Relaxed crystal structures

Eu2PBr (R-3m), relaxed in r2SCAN+rVV10:
{"group": "R-3m", "cell": {"a": 4.286, "c": 21.364}, "sites": [["Eu", "6c", 0, 0, 0.2614], ["P", "3a", 0, 0, 0], ["Br", "3b", 0, 0, 0.5]]}

EuMgPBr (R-3m), relaxed in r2SCAN+rVV10:
{"group": "R-3m", "cell": {"a": 4.292, "c": 40.189}, "sites": [["Eu", "6c", 0, 0, 0.0876], ["Mg", "6c", 0, 0, 0.3102], ["P", "6c", 0, 0, 0.3756], ["Br", "6c", 0, 0, 0.2044]]}

Eu3Mg2P2Br4 (P-3m1), relaxed in r2SCAN+rVV10:
{"group": "P-3m1", "cell": {"a": 4.313, "c": 19.758}, "sites": [["Eu", "2c", 0, 0, 0.1776], ["Eu", "1b", 0, 0, 0.5], ["Mg", "2d", "1/3", "2/3", 0.953], ["P", "2d", "1/3", "2/3", 0.0859], ["Br", "2d", "1/3", "2/3", 0.7386], ["Br", "2d", "1/3", "2/3", 0.416]]}

Eu2MgPBr3 (P-3m1), relaxed in r2SCAN+rVV10:
{"group": "P-3m1", "cell": {"a": 4.331, "c": 26.046}, "sites": [["Eu", "2c", 0, 0, 0.1344], ["Eu", "2c", 0, 0, 0.378], ["Mg", "2d", "1/3", "2/3", 0.9643], ["P", "2d", "1/3", "2/3", 0.065], ["Br", "2d", "1/3", "2/3", 0.8024], ["Br", "2d", "1/3", "2/3", 0.3147], ["Br", "2d", "1/3", "2/3", 0.5586]]}

Eu4PBr5 (C2/m), relaxed in r2SCAN+rVV10:
{"group": "C2/m", "cell": {"a": 18.808, "b": 4.334, "c": 8.4, "beta": 106.87}, "sites": [["P", "2a", 0, 0, 0], ["Eu", "4i", 0.5024, 0, 0.2393], ["Eu", "4i", 0.163, 0, 0.1093], ["Br", "2c", 0, 0, 0.5], ["Br", "4i", 0.6699, 0, 0.3578], ["Br", "4i", 0.6677, 0, 0.8515]]}

EuMgPBr (P63mc), relaxed in r2SCAN+rVV10:
{"group": "P6_3mc", "cell": {"a": 4.187, "c": 14.275}, "sites": [["P", "2b", "1/3", "2/3", 0], ["Mg", "2a", 0, 0, 0.9368], ["Br", "2a", 0, 0, 0.7526], ["Eu", "2b", "1/3", "2/3", 0.6167]]}

EuZn2P2 (P-3m1), relaxed in r2SCAN+rVV10:
{"group": "P-3m1", "cell": {"a": 4.042, "c": 6.848}, "sites": [["Eu", "1a", 0, 0, 0], ["Zn", "2d", "1/3", "2/3", 0.6337], ["P", "2d", "1/3", "2/3", 0.2685]]}
